Relaxed surfaces of RhCo7Sc8 (Pm-3m)

Miller indices refer to the conventional cell with roughly a = 6.2 Å. A slab's termination, or an adsorbate's site, needn't be the most stable one. Unless it was free, the lattice is the bulk crystal's, which may come from another functional.

A (110) slab (21 Co, 3 Rh and 24 Sc atoms, net moment 1.9 μB), relaxed in r2SCAN with the first 16 atoms held:
48
Lattice="6.3337 0 0 0 8.8891 0 0 0 26.0247" pbc="T T F"
Co 0 2.051 11.906
Co 3.167 2.051 11.906
Sc 1.59 4.271 11.894
Sc 4.744 4.271 11.894
Co 0 6.496 11.906
Co 3.167 6.496 11.906
Sc 1.59 8.721 11.918
Sc 4.744 8.721 11.918
Sc 1.59 2.005 14.125
Sc 4.744 2.005 14.125
Rh 0 4.239 14.128
Co 3.167 4.239 14.128
Sc 1.59 6.473 14.131
Sc 4.744 6.473 14.131
Co 0 8.684 14.128
Co 3.167 8.684 14.128
Sc 1.55 4.332 7.475
Sc 4.784 4.332 7.475
Sc 1.619 8.793 7.467
Sc 4.715 8.793 7.467
Co 3.167 2.035 7.624
Co 0 2.098 7.624
Co 0 6.464 7.582
Co 3.167 6.522 7.61
Co 0 4.32 9.631
Co 3.167 4.342 9.63
Rh 0 8.768 9.647
Co 3.167 8.767 9.633
Sc 1.594 2.111 9.699
Sc 4.74 2.111 9.699
Sc 1.59 6.521 9.682
Sc 4.743 6.521 9.682
Sc 1.589 8.643 16.324
Sc 4.745 8.643 16.324
Co 0 1.98 16.386
Co 3.167 1.962 16.413
Sc 1.591 4.195 16.364
Sc 4.743 4.195 16.364
Co 0 6.409 16.389
Co 3.167 6.414 16.422
Co 0 4.103 18.409
Co 3.167 4.188 18.44
Co 3.167 8.619 18.427
Rh 0 8.604 18.454
Sc 1.556 1.947 18.56
Sc 4.778 1.947 18.56
Sc 1.567 6.411 18.559
Sc 4.767 6.411 18.559

A (111) slab (21 Co, 3 Rh and 24 Sc atoms, net moment 2.6 μB), relaxed in r2SCAN with the first 16 atoms held:
48
Lattice="8.8891 0 0 4.3762 7.7373 0 0 0 24.9102" pbc="T T F"
Co 0.068 0.04 11.088
Co 4.513 0.04 11.088
Co 2.256 3.909 11.088
Co 6.701 3.909 11.088
Sc 2.279 1.329 11.996
Sc 6.747 1.333 11.991
Sc 4.481 5.217 11.991
Sc 8.921 5.203 12.011
Rh 4.513 2.632 12.907
Co 8.957 2.632 12.907
Co 6.701 6.501 12.907
Co 11.146 6.501 12.907
Sc 4.544 0.048 13.822
Sc 0.105 0.061 13.803
Sc 2.279 3.932 13.822
Sc 6.747 3.935 13.818
Sc 5.318 3.102 7.122
Co 3.195 1.863 7.519
Co 11.555 6.74 7.873
Sc 0.447 0.261 8.257
Sc 10.909 3.951 8.333
Sc 8.81 7.55 8.333
Co 7.496 3.058 8.351
Co 6.352 5.019 8.351
Co 6.697 1.022 9.125
Co 4.186 5.326 9.125
Rh 8.768 5.114 9.353
Co 2.278 1.329 9.464
Sc 4.538 2.647 10.055
Sc 8.948 2.563 10.309
Sc 6.637 6.527 10.309
Sc 11.087 6.467 10.314
Co 2.336 1.362 14.773
Co 6.773 1.369 14.772
Co 4.526 5.222 14.772
Co 8.974 5.234 14.784
Sc 4.543 2.65 15.632
Sc 8.984 2.673 15.618
Sc 6.75 6.504 15.618
Sc 11.179 6.52 15.628
Co 4.592 0.095 16.42
Co 2.343 3.95 16.42
Co 6.785 3.957 16.416
Rh 0.145 0.085 16.492
Sc 2.384 1.391 17.404
Sc 6.748 1.45 17.386
Sc 4.585 5.16 17.386
Sc 8.956 5.224 17.385

A (221) slab (35 Co, 5 Rh and 40 Sc atoms, net moment 2 μB), relaxed in r2SCAN with the first 32 atoms held:
80
Lattice="8.8891 0 0 4.3762 13.4244 0 0 0 25.9126" pbc="T T F"
Co 0.137 0.046 11.124
Co 4.581 0.046 11.124
Co 2.325 6.758 11.124
Co 6.769 6.758 11.124
Sc 2.371 1.535 11.643
Sc 6.792 1.533 11.649
Sc 8.994 8.25 11.635
Sc 4.544 8.242 11.657
Co 4.581 3.034 12.172
Rh 9.026 3.034 12.172
Co 6.769 9.746 12.172
Co 11.214 9.746 12.172
Sc 2.371 4.535 12.696
Sc 6.792 4.533 12.701
Sc 4.544 11.243 12.71
Sc 8.994 11.251 12.688
Co 4.581 6.023 13.221
Co 9.026 6.023 13.221
Co 6.769 12.735 13.221
Co 11.214 12.735 13.221
Sc 4.618 0.802 13.732
Sc 6.792 7.51 13.746
Sc 11.26 7.512 13.74
Sc 9.057 0.795 13.754
Co 2.393 2.299 14.269
Co 6.838 2.299 14.269
Co 4.581 9.011 14.269
Rh 9.026 9.011 14.269
Sc 4.618 3.803 14.784
Sc 9.057 3.795 14.807
Sc 6.792 10.51 14.798
Sc 11.26 10.512 14.793
Sc 6.722 2.75 7.584
Sc 2.366 2.752 7.578
Rh 4.526 4.353 8.115
Co 8.926 4.393 8.155
Sc 2.345 5.914 8.508
Sc 6.713 5.917 8.518
Sc 4.458 12.786 8.559
Sc 8.962 12.754 8.579
Co 2.324 0.785 9.184
Co 6.767 0.776 9.191
Co 8.98 7.417 9.153
Co 4.525 7.524 9.186
Sc 11.139 9.104 9.537
Sc 4.557 2.231 9.646
Sc 8.997 2.249 9.578
Sc 6.81 9.079 9.571
Co 2.312 3.746 10.026
Co 6.772 3.743 10.029
Rh 4.519 10.505 10.1
Co 8.961 10.527 10.188
Sc 4.546 5.254 10.623
Sc 8.992 5.264 10.588
Sc 6.749 12.004 10.641
Sc 11.172 12.016 10.646
Co 2.397 5.307 15.319
Co 6.857 5.297 15.428
Co 4.588 12.011 15.386
Co 9.041 12.002 15.385
Sc 6.883 0.042 15.764
Sc 2.415 0.09 15.8
Sc 9.079 6.738 15.822
Sc 4.548 6.779 15.81
Co 6.827 8.286 16.226
Co 11.335 8.404 16.236
Co 9.147 1.566 16.296
Rh 4.659 1.566 16.375
Sc 6.939 2.882 16.931
Sc 2.466 3.11 16.906
Sc 4.648 9.82 16.858
Sc 8.987 9.862 16.923
Co 4.868 4.506 17.178
Co 11.292 11.267 17.222
Co 9.104 4.412 17.255
Co 6.922 11.484 17.322
Sc 9.102 12.895 17.902
Sc 4.518 12.954 17.88
Co 2.367 0.793 18.232
Co 9.309 2.285 18.502

A (211) slab (35 Co, 5 Rh and 40 Sc atoms, net moment 2.3 μB), relaxed in r2SCAN with the first 24 atoms held:
80
Lattice="8.9572 0 0 0 10.9148 0 0 0 27.7129" pbc="T T F"
Sc 0 0.725 12.568
Sc 4.479 0.711 12.579
Co 0 3.453 12.582
Rh 4.479 3.453 12.582
Sc 0 6.18 12.596
Sc 4.479 6.195 12.585
Co 0 8.91 12.582
Co 4.479 8.91 12.582
Co 2.239 1.615 13.862
Co 6.718 1.615 13.862
Sc 2.23 4.349 13.87
Sc 6.727 4.349 13.87
Co 2.239 7.072 13.862
Co 6.718 7.072 13.862
Sc 2.248 9.795 13.853
Sc 6.709 9.795 13.853
Sc 0 2.519 15.145
Co 0 5.235 15.141
Co 4.479 5.235 15.141
Sc 0 7.95 15.138
Sc 4.479 7.965 15.128
Rh 0 10.692 15.141
Co 4.479 10.692 15.141
Sc 4.479 2.504 15.155
Sc 0 2.655 7.526
Sc 0 8.215 7.564
Co 0 5.332 7.703
Co 0 0.032 7.842
Sc 2.32 0.828 8.691
Sc 6.637 0.828 8.691
Sc 2.352 6.304 8.722
Sc 6.605 6.304 8.722
Co 2.068 3.524 8.841
Co 6.889 3.524 8.841
Co 2.049 8.958 8.861
Co 6.909 8.958 8.861
Co 0 1.716 9.98
Sc 4.479 4.298 10.014
Rh 0 7.162 9.994
Sc 4.479 9.756 10.014
Co 4.479 1.595 10.061
Sc 0 4.432 10.065
Co 4.479 7.057 10.092
Sc 0 9.93 10.113
Sc 2.217 2.542 11.282
Sc 6.74 2.542 11.282
Co 2.274 5.314 11.259
Co 6.683 5.314 11.259
Sc 2.25 8.019 11.324
Sc 6.708 8.019 11.324
Co 2.28 10.765 11.262
Co 6.677 10.765 11.262
Sc 2.248 0.69 16.425
Sc 6.709 0.69 16.425
Sc 2.216 6.135 16.421
Sc 6.741 6.135 16.421
Co 2.273 3.38 16.457
Co 6.684 3.38 16.457
Co 2.278 8.838 16.465
Co 6.68 8.838 16.465
Co 4.479 1.626 17.635
Sc 0 4.224 17.621
Co 0 1.501 17.725
Sc 4.479 4.354 17.67
Rh 4.479 7.079 17.712
Sc 0 9.688 17.657
Sc 4.479 9.863 17.699
Co 0 6.948 17.773
Co 2.069 10.635 18.848
Co 6.888 10.635 18.848
Co 2.101 5.192 18.861
Co 6.857 5.192 18.861
Sc 2.342 2.388 19.01
Sc 6.615 2.388 19.01
Sc 2.282 7.87 19.05
Sc 6.675 7.87 19.05
Co 0 8.657 19.944
Rh 0 3.199 19.97
Sc 0 0.532 20.185
Sc 0 5.933 20.223
